Relaxed structures from a DFT study of an adatom of Se on free-standing monolayer 2H-MoTe2

They can include metastable forms and reference structures, such as a clean host or a free molecule. Learned potentials proposed many of the starting structures, and made any amorphous part.

A slab (Mo36SeTe72, charge -2), relaxed in r2SCAN+rVV10:
109
Lattice="21.2375 0 0 -10.6187 18.3922 0 0 0 20" pbc="T T F"
Te -7.077 14.318 7.149
Te 8.752 17.324 7.073
Te -5.265 17.365 7.123
Te 0.056 2.045 7.229
Te 7.088 2.027 7.211
Te 10.624 2.038 7.187
Te 14.166 2.033 7.184
Te 17.719 2.003 7.216
Te 3.569 2.089 7.155
Te -1.757 5.099 7.18
Te 1.781 5.147 7.164
Te 5.312 5.123 7.197
Te 8.852 5.11 7.178
Te 12.396 5.109 7.195
Te 15.943 5.097 7.184
Te -3.539 8.172 7.193
Te -0.002 8.176 7.197
Te 3.54 8.189 7.186
Te 7.08 8.181 7.197
Te 10.622 8.18 7.184
Te 14.162 8.177 7.179
Te -5.31 11.242 7.176
Te -1.776 11.241 7.179
Te 1.761 11.242 7.192
Te 5.299 11.242 7.179
Te 8.84 11.244 7.175
Te 12.385 11.263 7.203
Te -3.555 14.314 7.216
Te -0.005 14.295 7.182
Te 3.523 14.292 7.178
Te 7.067 14.301 7.215
Te 10.596 14.315 7.153
Te 5.27 17.348 7.173
Te -1.75 17.357 7.17
Te 1.762 17.354 7.186
Te -8.875 17.458 7.326
Mo 3.758 0.084 8.975
Mo -1.741 3.08 8.977
Mo 5.309 3.078 8.98
Mo 8.868 3.077 8.976
Mo 12.398 3.054 8.976
Mo 15.929 3.056 8.975
Mo 1.869 3.155 8.982
Mo -3.532 6.122 8.977
Mo 0.012 6.126 8.981
Mo 7.097 6.131 8.979
Mo 10.612 6.135 8.976
Mo 14.177 6.136 8.975
Mo 3.525 6.159 8.982
Mo -1.774 9.211 8.98
Mo 1.771 9.204 8.982
Mo 5.301 9.214 8.981
Mo 8.859 9.212 8.977
Mo 12.394 9.196 8.973
Mo 15.918 9.204 8.976
Mo -3.544 12.242 8.978
Mo 7.067 12.234 8.979
Mo -7.054 12.294 8.97
Mo -0.017 12.259 8.981
Mo 3.537 12.263 8.981
Mo 10.582 12.293 8.971
Mo 12.383 15.234 8.956
Mo -1.751 15.335 8.979
Mo 1.763 15.308 8.98
Mo 5.263 15.324 8.979
Mo -5.354 15.374 8.975
Mo 8.858 15.372 8.976
Mo -3.519 18.324 8.974
Mo 7.06 18.283 8.975
Mo 0.001 18.378 8.977
Mo 3.522 18.377 8.977
Mo 10.302 18.359 8.974
Te -8.875 17.461 10.493
Te 0.048 2.042 10.731
Te 7.09 2.024 10.742
Te 17.717 2.002 10.735
Te 12.385 11.265 10.742
Te -3.56 14.315 10.741
Te 7.072 14.303 10.743
Te 10.625 2.039 10.766
Te 14.167 2.034 10.768
Te 3.57 2.082 10.806
Te -1.76 5.098 10.777
Te 1.781 5.145 10.8
Te 5.313 5.121 10.765
Te 8.855 5.109 10.777
Te 12.397 5.109 10.757
Te 15.941 5.096 10.768
Te -3.543 8.172 10.763
Te -0.004 8.176 10.765
Te 3.541 8.19 10.778
Te 7.083 8.182 10.761
Te 10.625 8.182 10.767
Te 14.16 8.178 10.77
Te -5.317 11.245 10.775
Te -1.779 11.242 10.781
Te 1.761 11.243 10.771
Te 5.301 11.243 10.782
Te 8.847 11.248 10.777
Te -7.094 14.325 10.788
Te -0.006 14.297 10.778
Te 3.524 14.294 10.783
Te 10.613 14.323 10.784
Te -5.267 17.37 10.829
Te -1.752 17.36 10.784
Te 1.762 17.356 10.77
Te 5.272 17.35 10.782
Te 8.757 17.327 10.88
Se -8.833 17.35 12.927

A slab (Mo36SeTe72, charge -2, net moment 2 μB), relaxed in r2SCAN+rVV10:
109
Lattice="21.2375 0 0 -10.6187 18.3922 0 0 0 20" pbc="T T F"
Te 1.77 5.178 7.111
Te -5.302 11.235 7.147
Te -1.763 11.241 7.147
Te 5.303 11.24 7.146
Te 8.842 11.235 7.147
Te -7.061 14.305 7.13
Te 0.008 14.295 7.148
Te 3.532 14.295 7.148
Te 10.601 14.305 7.129
Te -5.228 17.33 7.069
Te 8.768 17.329 7.069
Te -1.742 17.354 7.147
Te 5.282 17.354 7.146
Te 0.033 2.041 7.195
Te 3.507 2.041 7.195
Te 7.066 2.018 7.174
Te 10.618 2.036 7.15
Te 14.16 2.036 7.15
Te 17.711 2.018 7.173
Te -1.754 5.109 7.158
Te 5.295 5.109 7.158
Te 8.838 5.099 7.155
Te 12.389 5.104 7.157
Te 15.939 5.099 7.154
Te -3.535 8.173 7.16
Te -0.001 8.19 7.157
Te 3.541 8.19 7.157
Te 7.075 8.173 7.16
Te 10.618 8.171 7.151
Te 14.16 8.171 7.151
Te 1.77 11.244 7.156
Te 12.389 11.255 7.17
Te -3.532 14.297 7.177
Te 7.071 14.296 7.176
Te 1.77 17.357 7.153
Te -8.848 17.416 7.274
Mo -1.764 3.078 8.948
Mo 5.305 3.078 8.948
Mo 8.855 3.055 8.944
Mo 12.389 3.055 8.943
Mo 15.923 3.055 8.944
Mo -3.532 6.127 8.946
Mo 7.072 6.127 8.947
Mo 10.612 6.127 8.944
Mo 14.166 6.127 8.943
Mo -1.767 9.213 8.948
Mo 1.77 9.211 8.95
Mo 5.307 9.213 8.948
Mo 8.853 9.198 8.945
Mo 12.389 9.19 8.942
Mo 15.924 9.198 8.945
Mo -3.53 12.234 8.947
Mo 7.07 12.234 8.947
Mo -7.049 12.278 8.941
Mo -0.001 12.262 8.949
Mo 3.541 12.262 8.949
Mo 10.588 12.278 8.941
Mo 12.388 15.226 8.932
Mo -1.737 15.323 8.948
Mo 1.77 15.311 8.948
Mo 5.277 15.323 8.947
Mo -5.31 15.354 8.947
Mo 8.85 15.354 8.946
Mo -6.832 18.341 8.947
Mo -3.521 18.321 8.945
Mo 7.061 18.321 8.944
Mo 10.373 18.34 8.946
Mo 0.01 18.384 8.945
Mo 3.53 18.384 8.945
Mo 1.77 3.234 8.957
Mo 0.019 6.157 8.951
Mo 3.521 6.157 8.951
Te -8.849 17.42 10.5
Te 0.025 2.038 10.709
Te 3.515 2.038 10.71
Te 7.07 2.017 10.719
Te 10.618 2.037 10.739
Te 14.159 2.037 10.738
Te 17.708 2.017 10.718
Te -1.758 5.108 10.74
Te 5.298 5.109 10.74
Te 8.841 5.098 10.735
Te 12.389 5.104 10.73
Te 15.937 5.098 10.735
Te -3.538 8.173 10.733
Te -0.003 8.192 10.743
Te 3.543 8.192 10.743
Te 7.078 8.173 10.733
Te 10.62 8.171 10.736
Te 14.158 8.171 10.736
Te -5.307 11.237 10.743
Te 1.77 11.245 10.742
Te 5.305 11.241 10.75
Te 8.847 11.237 10.743
Te 12.389 11.255 10.714
Te -3.535 14.297 10.72
Te 0.008 14.296 10.749
Te 3.532 14.296 10.749
Te 7.074 14.297 10.719
Te -1.742 17.356 10.747
Te 1.77 17.36 10.739
Te 5.282 17.356 10.746
Te 1.77 5.182 10.796
Te -1.765 11.241 10.75
Te -7.075 14.309 10.753
Te 10.614 14.309 10.753
Te -5.229 17.333 10.826
Te 8.769 17.333 10.825
Se -8.851 17.294 12.931

A slab (Mo36SeTe72, charge -2), relaxed in HSE06:
109
Lattice="21.0747 0 0 -10.5374 18.2512 0 0 0 20" pbc="T T F"
Te -5.148 17.176 7.074
Te 10.523 2.014 7.198
Te 14.035 2.022 7.203
Te 17.54 2.011 7.236
Te -0.052 2.079 7.179
Te 8.755 5.049 7.209
Te -1.764 5.092 7.224
Te 1.736 5.117 7.186
Te 5.248 5.05 7.193
Te 12.278 5.066 7.219
Te 15.796 5.073 7.198
Te -3.517 8.124 7.222
Te -0.001 8.132 7.199
Te 3.513 8.107 7.22
Te 7.022 8.104 7.217
Te 10.531 8.111 7.196
Te 14.043 8.118 7.201
Te -5.256 11.157 7.189
Te -1.741 11.153 7.199
Te 1.77 11.153 7.215
Te 5.278 11.152 7.196
Te 8.783 11.156 7.193
Te 12.3 11.184 7.238
Te -6.998 14.208 7.175
Te 0.028 14.174 7.191
Te 3.525 14.182 7.198
Te 7.05 14.208 7.245
Te 10.546 14.216 7.167
Te -1.7 17.201 7.187
Te 1.769 17.218 7.217
Te 5.251 17.222 7.185
Te 8.748 17.241 7.154
Te 3.42 2.02 7.288
Te 6.988 1.963 7.261
Te -3.495 14.189 7.254
Te -8.722 17.339 7.377
Mo 20.865 0.102 8.999
Mo 8.786 3.021 8.991
Mo 12.275 3.021 8.99
Mo 5.218 3.069 8.997
Mo 15.769 3.054 8.991
Mo 19.301 3.058 8.998
Mo 1.6 3.153 9.004
Mo 0.009 6.134 8.998
Mo 3.506 6.074 8.997
Mo 7.001 6.068 8.992
Mo 10.509 6.089 8.989
Mo 14.05 6.091 8.99
Mo 17.536 6.09 8.994
Mo -1.741 9.144 8.995
Mo 1.751 9.129 8.996
Mo 5.27 9.14 8.993
Mo 8.794 9.134 8.989
Mo 12.285 9.115 8.987
Mo 15.787 9.148 8.991
Mo -3.499 12.12 8.994
Mo 7.032 12.141 8.991
Mo -6.966 12.204 8.988
Mo 0.008 12.169 8.995
Mo 3.537 12.166 8.993
Mo 10.499 12.213 8.985
Mo 12.307 15.104 8.979
Mo -1.68 15.202 8.995
Mo 1.771 15.172 8.993
Mo 5.246 15.221 8.992
Mo -5.283 15.259 8.997
Mo 8.845 15.259 8.992
Mo -3.472 18.092 8.995
Mo -6.625 18.2 9.003
Mo 0.013 18.242 8.992
Mo 3.525 18.242 8.99
Mo 6.993 18.18 8.99
Te -8.724 17.342 10.492
Te 3.43 2.026 10.721
Te 6.993 1.964 10.728
Te 17.534 2.008 10.75
Te 12.298 11.183 10.736
Te -3.496 14.187 10.738
Te 7.052 14.207 10.74
Te 10.524 2.016 10.785
Te 14.035 2.023 10.777
Te -0.055 2.075 10.826
Te 8.758 5.05 10.773
Te -1.767 5.093 10.771
Te 1.736 5.121 10.816
Te 5.252 5.053 10.799
Te 12.278 5.067 10.759
Te 15.792 5.072 10.785
Te -3.521 8.125 10.765
Te -0.002 8.135 10.794
Te 3.516 8.11 10.772
Te 7.026 8.106 10.765
Te 10.532 8.112 10.78
Te 14.039 8.119 10.777
Te -5.263 11.158 10.794
Te -1.742 11.154 10.791
Te 1.772 11.155 10.774
Te 5.28 11.153 10.789
Te 8.788 11.158 10.784
Te -7.013 14.212 10.803
Te 0.03 14.175 10.798
Te 3.527 14.183 10.788
Te 10.559 14.22 10.807
Te -1.698 17.202 10.802
Te 1.77 17.22 10.767
Te 5.251 17.223 10.797
Te 8.741 17.242 10.836
Te -5.143 17.176 10.926
Se -8.793 17.197 12.926

A slab (Mo36SeTe72), relaxed in HSE06:
109
Lattice="21.0747 0 0 -10.5374 18.2512 0 0 0 20" pbc="T T F"
Te -0.007 2.047 7.087
Te 3.521 2.047 7.087
Te 7.023 2.026 7.132
Te 10.539 2.028 7.111
Te 14.049 2.028 7.111
Te 17.565 2.026 7.131
Te -1.758 5.079 7.108
Te 1.757 5.064 7.136
Te 5.272 5.079 7.109
Te 8.782 5.071 7.112
Te 12.294 5.07 7.123
Te 15.806 5.071 7.111
Te -3.511 8.113 7.125
Te 0.002 8.113 7.115
Te 3.512 8.113 7.115
Te 7.024 8.113 7.126
Te 10.538 8.111 7.112
Te 14.051 8.111 7.112
Te -5.262 11.148 7.109
Te 8.775 11.147 7.109
Te -1.754 11.154 7.115
Te 1.757 11.154 7.128
Te 5.268 11.154 7.115
Te 12.294 11.157 7.133
Te -7.012 14.179 7.087
Te -3.518 14.199 7.137
Te 0.001 14.194 7.115
Te 3.513 14.194 7.115
Te 7.031 14.199 7.137
Te 10.526 14.179 7.087
Te -5.248 17.235 7.087
Te -1.747 17.235 7.109
Te 1.757 17.236 7.125
Te 5.261 17.235 7.108
Te 8.762 17.235 7.087
Te -8.78 17.237 7.179
Mo 3.598 0.05 8.891
Mo 10.531 0.005 8.904
Mo 14.057 0.005 8.904
Mo 20.99 0.05 8.89
Mo 1.757 3.004 8.901
Mo 8.793 3.048 8.902
Mo 12.294 3.034 8.903
Mo 15.796 3.048 8.901
Mo -1.734 3.059 8.9
Mo 5.248 3.059 8.9
Mo -0.014 6.09 8.905
Mo 3.528 6.09 8.905
Mo 7.027 6.076 8.904
Mo 10.531 6.088 8.903
Mo 14.058 6.088 8.903
Mo 17.562 6.076 8.904
Mo -1.747 9.131 8.906
Mo 1.757 9.117 8.907
Mo 5.261 9.131 8.906
Mo 8.79 9.129 8.904
Mo 12.294 9.113 8.902
Mo 15.798 9.129 8.904
Mo -6.998 12.179 8.901
Mo -3.514 12.151 8.905
Mo -0.007 12.172 8.907
Mo 3.521 12.172 8.907
Mo 7.028 12.151 8.905
Mo 10.512 12.179 8.901
Mo 12.294 15.11 8.89
Mo -5.302 15.229 8.902
Mo -1.743 15.22 8.905
Mo 1.757 15.199 8.906
Mo 5.257 15.22 8.905
Mo 8.815 15.229 8.901
Mo -3.509 18.224 8.9
Mo 7.022 18.224 8.9
Te -8.781 17.237 10.51
Te -0.009 2.036 10.709
Te 3.523 2.036 10.709
Te 7.023 2.026 10.671
Te 10.538 2.029 10.694
Te 14.05 2.029 10.694
Te 17.566 2.026 10.671
Te -1.759 5.074 10.698
Te 1.757 5.058 10.673
Te 5.272 5.074 10.698
Te 8.783 5.069 10.695
Te 12.294 5.07 10.683
Te 15.806 5.069 10.694
Te -3.512 8.112 10.684
Te 0.001 8.111 10.698
Te 3.513 8.111 10.698
Te 7.026 8.112 10.685
Te 10.539 8.111 10.695
Te 14.049 8.111 10.695
Te -5.266 11.149 10.699
Te 8.779 11.149 10.699
Te -1.756 11.154 10.698
Te 1.757 11.154 10.687
Te 5.27 11.154 10.698
Te 12.294 11.158 10.671
Te -7.023 14.183 10.71
Te -3.522 14.202 10.673
Te 0 14.196 10.698
Te 3.514 14.196 10.698
Te 7.036 14.202 10.673
Te 10.536 14.183 10.71
Te -5.257 17.242 10.71
Te -1.751 17.238 10.699
Te 1.757 17.238 10.684
Te 5.265 17.238 10.698
Te 8.771 17.242 10.71
Se -8.78 17.236 12.913

A slab (Mo36SeTe72, charge -1, net moment 1 μB), relaxed in HSE06:
109
Lattice="21.0747 0 0 -10.5374 18.2512 0 0 0 20" pbc="T T F"
Te 1.757 5.103 7.148
Te -5.26 11.154 7.149
Te 8.776 11.155 7.149
Te -7.007 14.2 7.129
Te 10.524 14.201 7.13
Te -5.19 17.213 7.088
Te -1.723 17.225 7.146
Te 5.237 17.225 7.146
Te 8.709 17.216 7.092
Te 3.513 2.049 7.167
Te 7.029 2.012 7.18
Te 10.542 2.027 7.153
Te 14.046 2.027 7.153
Te 17.558 2.012 7.18
Te -0.003 2.053 7.163
Te -1.755 5.078 7.159
Te 5.27 5.077 7.158
Te 8.78 5.07 7.157
Te 12.294 5.074 7.165
Te 15.809 5.071 7.158
Te -3.512 8.117 7.168
Te 0 8.12 7.16
Te 3.515 8.119 7.161
Te 7.027 8.117 7.167
Te 10.539 8.118 7.154
Te 14.05 8.117 7.154
Te -1.75 11.153 7.154
Te 1.758 11.154 7.167
Te 5.266 11.154 7.154
Te 12.295 11.176 7.183
Te -3.509 14.194 7.187
Te 0.007 14.186 7.153
Te 3.508 14.186 7.154
Te 7.025 14.196 7.188
Te 1.757 17.227 7.163
Te -8.779 17.296 7.281
Mo 3.748 0.007 8.945
Mo 10.545 0 8.944
Mo 14.045 0 8.944
Mo 20.847 0.016 8.946
Mo 8.799 3.043 8.943
Mo 12.294 3.036 8.943
Mo 15.79 3.043 8.944
Mo -1.758 3.061 8.947
Mo 1.752 3.112 8.949
Mo 5.27 3.062 8.946
Mo -3.513 6.085 8.946
Mo 0.002 6.1 8.949
Mo 3.514 6.099 8.949
Mo 7.027 6.085 8.946
Mo 10.531 6.093 8.944
Mo 14.057 6.093 8.944
Mo -5.277 9.137 8.945
Mo -1.75 9.137 8.948
Mo 1.757 9.127 8.949
Mo 5.265 9.137 8.948
Mo 8.792 9.138 8.945
Mo 12.294 9.121 8.943
Mo -3.507 12.141 8.947
Mo 7.023 12.143 8.947
Mo -6.985 12.197 8.941
Mo -0.004 12.169 8.949
Mo 3.519 12.169 8.949
Mo 10.5 12.197 8.941
Mo 12.296 15.108 8.93
Mo -5.288 15.241 8.946
Mo -1.723 15.214 8.947
Mo 1.757 15.191 8.947
Mo 5.238 15.215 8.947
Mo 8.805 15.242 8.946
Mo -3.477 18.194 8.943
Mo 6.99 18.195 8.943
Te -8.779 17.295 10.492
Te -0.006 2.05 10.735
Te 3.518 2.046 10.731
Te 7.031 2.011 10.709
Te 10.542 2.028 10.734
Te 14.046 2.028 10.734
Te 17.555 2.011 10.709
Te -1.757 5.077 10.736
Te 5.271 5.076 10.736
Te 8.782 5.069 10.731
Te 12.294 5.074 10.722
Te 15.807 5.069 10.732
Te -3.515 8.117 10.726
Te -0.001 8.12 10.737
Te 3.516 8.119 10.737
Te 7.03 8.117 10.726
Te 10.541 8.118 10.734
Te 14.048 8.117 10.734
Te -5.265 11.156 10.741
Te -1.752 11.154 10.743
Te 1.758 11.154 10.731
Te 5.268 11.154 10.742
Te 8.781 11.157 10.742
Te 12.295 11.176 10.702
Te -3.512 14.195 10.707
Te 0.007 14.188 10.743
Te 3.508 14.188 10.742
Te 7.028 14.197 10.707
Te -1.724 17.228 10.744
Te 1.757 17.23 10.727
Te 5.238 17.228 10.745
Te 1.757 5.102 10.752
Te -7.021 14.206 10.752
Te 10.539 14.207 10.752
Te -5.19 17.218 10.803
Te 8.708 17.222 10.801
Se -8.785 17.187 12.912

A slab (Mo36SeTe72, charge -1, net moment 1 μB), relaxed in HSE06:
109
Lattice="21.0747 0 0 -10.5374 18.2512 0 0 0 20" pbc="T T F"
Te 1.757 5.1 7.149
Te -5.261 11.152 7.149
Te 8.774 11.152 7.148
Te -7.009 14.197 7.128
Te 10.521 14.198 7.128
Te -5.193 17.213 7.092
Te -1.723 17.223 7.148
Te 5.236 17.223 7.148
Te 8.705 17.211 7.089
Te 0 2.047 7.166
Te 3.516 2.048 7.164
Te 7.03 2.01 7.181
Te 10.542 2.024 7.156
Te 14.046 2.025 7.156
Te 17.559 2.01 7.182
Te -1.756 5.075 7.159
Te 5.269 5.075 7.16
Te 8.78 5.068 7.159
Te 12.294 5.071 7.167
Te 15.809 5.068 7.16
Te -3.512 8.115 7.169
Te -0.001 8.116 7.163
Te 3.514 8.117 7.162
Te 7.025 8.115 7.168
Te 10.538 8.115 7.154
Te 14.05 8.115 7.155
Te -1.751 11.151 7.156
Te 1.756 11.152 7.169
Te 5.264 11.152 7.155
Te 12.294 11.172 7.182
Te -3.51 14.193 7.189
Te 0.006 14.185 7.156
Te 3.506 14.185 7.156
Te 7.022 14.193 7.189
Te 1.756 17.226 7.166
Te -8.781 17.294 7.28
Mo 3.741 0.01 8.946
Mo 20.843 0.007 8.945
Mo 8.798 3.042 8.945
Mo 12.294 3.034 8.945
Mo 15.79 3.041 8.945
Mo -1.755 3.059 8.947
Mo 1.76 3.109 8.95
Mo 5.27 3.058 8.947
Mo -3.512 6.083 8.948
Mo 3.512 6.097 8.95
Mo 7.027 6.084 8.947
Mo 10.531 6.091 8.945
Mo 14.057 6.091 8.945
Mo -1.751 9.135 8.95
Mo 5.264 9.135 8.949
Mo 8.791 9.135 8.945
Mo 12.294 9.118 8.942
Mo 15.797 9.135 8.946
Mo -3.508 12.14 8.948
Mo 7.021 12.14 8.947
Mo -6.987 12.194 8.94
Mo 10.499 12.194 8.94
Mo 12.294 15.106 8.928
Mo -5.291 15.239 8.946
Mo -1.725 15.213 8.95
Mo 5.237 15.213 8.949
Mo 8.804 15.239 8.945
Mo -3.477 18.193 8.945
Mo 0.006 18.249 8.947
Mo 3.507 18.249 8.947
Mo 6.991 18.191 8.945
Mo 0 6.095 8.95
Mo 1.757 9.124 8.951
Mo -0.005 12.167 8.951
Mo 3.517 12.167 8.951
Mo 1.757 15.189 8.95
Te -8.782 17.291 10.492
Te -0.003 2.043 10.732
Te 3.519 2.045 10.735
Te 7.032 2.01 10.711
Te 10.542 2.026 10.736
Te 14.047 2.026 10.737
Te 17.558 2.009 10.71
Te -1.757 5.073 10.738
Te 5.271 5.074 10.737
Te 8.781 5.068 10.733
Te 12.294 5.072 10.723
Te 15.807 5.067 10.733
Te -3.516 8.115 10.727
Te -0.002 8.116 10.738
Te 3.515 8.117 10.739
Te 7.029 8.115 10.726
Te 10.54 8.116 10.734
Te 14.047 8.116 10.734
Te -5.268 11.154 10.742
Te -1.754 11.152 10.744
Te 1.757 11.152 10.733
Te 5.267 11.152 10.743
Te 8.78 11.155 10.741
Te 12.293 11.174 10.701
Te -3.515 14.194 10.708
Te 0.005 14.186 10.745
Te 3.508 14.186 10.745
Te 7.027 14.194 10.707
Te -1.725 17.226 10.747
Te 1.757 17.228 10.731
Te 5.238 17.226 10.746
Te 1.757 5.098 10.753
Te -7.025 14.203 10.751
Te 10.538 14.203 10.75
Te -5.194 17.217 10.802
Te 8.706 17.216 10.803
Se -8.782 17.184 12.911

A slab (Mo36SeTe72, charge -2), relaxed in HSE06:
109
Lattice="21.0747 0 0 -10.5374 18.2512 0 0 0 20" pbc="T T F"
Te -5.191 17.207 7.095
Te 8.707 17.204 7.09
Te 7.016 1.987 7.235
Te 10.536 2.015 7.186
Te 14.05 2.015 7.183
Te 17.573 1.985 7.229
Te 0.022 2.059 7.21
Te 3.496 2.061 7.212
Te -1.75 5.072 7.188
Te 1.758 5.123 7.169
Te 5.265 5.073 7.194
Te 8.774 5.058 7.188
Te 12.293 5.063 7.199
Te 15.814 5.058 7.182
Te -3.513 8.114 7.197
Te 0 8.122 7.192
Te 3.515 8.122 7.194
Te 7.027 8.113 7.202
Te 10.537 8.112 7.181
Te 14.05 8.113 7.179
Te -5.263 11.157 7.171
Te -1.753 11.155 7.181
Te 1.757 11.153 7.197
Te 5.266 11.153 7.182
Te 8.776 11.156 7.173
Te 12.294 11.181 7.216
Te -7.016 14.214 7.154
Te -3.517 14.2 7.231
Te 0.007 14.178 7.18
Te 3.505 14.177 7.179
Te 7.03 14.198 7.23
Te 10.53 14.212 7.153
Te -1.72 17.21 7.172
Te 1.756 17.216 7.198
Te 5.233 17.209 7.168
Te -8.779 17.349 7.36
Mo 3.824 0.023 8.986
Mo 20.764 0.02 8.983
Mo 8.801 3.036 8.976
Mo 12.295 3.02 8.971
Mo 15.788 3.035 8.97
Mo -1.736 3.065 8.977
Mo 5.251 3.066 8.983
Mo 1.759 3.155 8.984
Mo 0.009 6.106 8.979
Mo 3.505 6.106 8.982
Mo 7.029 6.08 8.978
Mo 10.525 6.087 8.971
Mo 14.064 6.087 8.968
Mo 17.559 6.08 8.972
Mo -1.751 9.141 8.975
Mo 1.756 9.132 8.979
Mo 5.265 9.141 8.978
Mo 8.797 9.14 8.972
Mo 12.294 9.115 8.966
Mo 15.792 9.141 8.969
Mo -3.511 12.134 8.974
Mo 7.024 12.133 8.975
Mo -6.979 12.207 8.966
Mo -0.006 12.166 8.978
Mo 3.519 12.166 8.978
Mo 10.491 12.206 8.967
Mo 12.292 15.11 8.959
Mo -1.709 15.21 8.978
Mo 1.757 15.174 8.977
Mo 5.223 15.21 8.976
Mo -5.307 15.259 8.977
Mo 8.822 15.258 8.975
Mo -3.479 18.133 8.978
Mo 6.994 18.131 8.972
Mo 0.004 18.238 8.976
Mo 3.51 18.237 8.973
Te -8.781 17.349 10.474
Te 7.022 1.986 10.724
Te 17.568 1.984 10.716
Te 12.296 5.065 10.741
Te -3.519 8.115 10.746
Te 12.294 11.18 10.717
Te -3.519 14.197 10.724
Te 7.033 14.198 10.722
Te 10.54 2.017 10.763
Te 14.051 2.017 10.76
Te 0.014 2.06 10.758
Te 3.5 2.061 10.762
Te -1.755 5.074 10.764
Te 1.756 5.125 10.796
Te 5.268 5.076 10.77
Te 8.779 5.059 10.762
Te 15.811 5.059 10.757
Te -0.004 8.124 10.764
Te 3.516 8.125 10.766
Te 7.032 8.116 10.751
Te 10.542 8.114 10.759
Te 14.048 8.114 10.756
Te -5.27 11.158 10.768
Te -1.756 11.153 10.771
Te 1.756 11.154 10.761
Te 5.269 11.155 10.773
Te 8.784 11.158 10.77
Te -7.033 14.216 10.783
Te 0.008 14.178 10.776
Te 3.506 14.179 10.776
Te 10.545 14.216 10.784
Te -1.718 17.212 10.783
Te 1.758 17.218 10.753
Te 5.233 17.212 10.779
Te -5.185 17.206 10.869
Te 8.699 17.205 10.866
Se -8.785 17.194 12.91

A slab (Mo36SeTe72), relaxed in rev-vdW-DF2:
109
Lattice="21.2289 0 0 -10.6145 18.3848 0 0 0 20" pbc="T T F"
Te 7.074 2.042 7.105
Te 10.616 2.042 7.088
Te 14.152 2.043 7.088
Te 17.694 2.041 7.105
Te -0.007 2.066 7.058
Te 3.546 2.066 7.058
Te -1.771 5.116 7.085
Te 1.77 5.103 7.11
Te 5.311 5.116 7.085
Te 8.846 5.108 7.088
Te 12.384 5.107 7.097
Te 15.922 5.108 7.088
Te -3.536 8.172 7.1
Te 0.002 8.173 7.092
Te 3.538 8.173 7.092
Te 7.075 8.172 7.099
Te 10.614 8.17 7.088
Te 14.154 8.17 7.088
Te -5.302 11.229 7.086
Te -1.768 11.235 7.092
Te 1.769 11.235 7.102
Te 5.306 11.235 7.092
Te 8.841 11.229 7.085
Te 12.384 11.237 7.105
Te -7.062 14.282 7.058
Te -3.543 14.301 7.11
Te 0 14.298 7.092
Te 3.538 14.298 7.091
Te 7.081 14.301 7.11
Te 10.6 14.282 7.058
Te -5.285 17.36 7.057
Te -1.761 17.361 7.084
Te 1.769 17.362 7.099
Te 5.299 17.361 7.085
Te 8.823 17.36 7.057
Te -8.846 17.365 7.154
Mo 10.61 0.004 8.902
Mo 14.157 0.004 8.902
Mo 3.631 0.055 8.881
Mo 21.135 0.054 8.881
Mo 1.77 3.028 8.897
Mo -1.748 3.079 8.897
Mo 5.287 3.079 8.897
Mo 8.855 3.069 8.9
Mo 12.384 3.058 8.901
Mo 15.913 3.069 8.9
Mo -0.013 6.133 8.904
Mo 3.553 6.134 8.904
Mo 7.078 6.122 8.902
Mo 10.61 6.131 8.901
Mo 14.158 6.131 8.901
Mo 17.69 6.122 8.902
Mo -1.762 9.196 8.905
Mo 1.77 9.186 8.906
Mo 5.301 9.197 8.905
Mo 8.852 9.195 8.902
Mo 12.384 9.182 8.901
Mo 15.916 9.195 8.903
Mo -3.541 12.242 8.904
Mo 7.08 12.242 8.903
Mo -7.054 12.268 8.898
Mo -0.006 12.26 8.906
Mo 3.544 12.26 8.906
Mo 10.593 12.267 8.898
Mo 12.384 15.216 8.881
Mo -5.339 15.34 8.897
Mo -1.759 15.33 8.903
Mo 1.769 15.313 8.904
Mo 5.297 15.33 8.903
Mo 8.878 15.339 8.897
Mo -3.536 18.359 8.896
Mo 7.074 18.359 8.896
Te -8.846 17.366 10.511
Te -0.009 2.049 10.728
Te 3.548 2.05 10.729
Te 7.073 2.041 10.692
Te 10.615 2.044 10.714
Te 14.153 2.044 10.714
Te 17.695 2.04 10.692
Te -1.771 5.109 10.718
Te 1.77 5.095 10.695
Te 5.312 5.109 10.719
Te 8.847 5.106 10.715
Te 12.384 5.106 10.706
Te 15.921 5.106 10.715
Te -3.538 8.171 10.708
Te 0.001 8.17 10.718
Te 3.539 8.171 10.719
Te 7.078 8.171 10.708
Te 10.616 8.17 10.715
Te 14.152 8.17 10.715
Te -5.307 11.231 10.718
Te -1.77 11.236 10.719
Te 1.769 11.236 10.71
Te 5.309 11.236 10.718
Te 8.846 11.232 10.718
Te 12.384 11.239 10.694
Te -7.076 14.29 10.729
Te -3.55 14.306 10.694
Te -0.001 14.3 10.718
Te 3.539 14.3 10.718
Te 7.088 14.305 10.694
Te 10.614 14.289 10.729
Te -5.298 17.369 10.729
Te -1.766 17.364 10.718
Te 1.769 17.364 10.707
Te 5.304 17.365 10.718
Te 8.837 17.368 10.728
Se -8.844 17.361 12.943
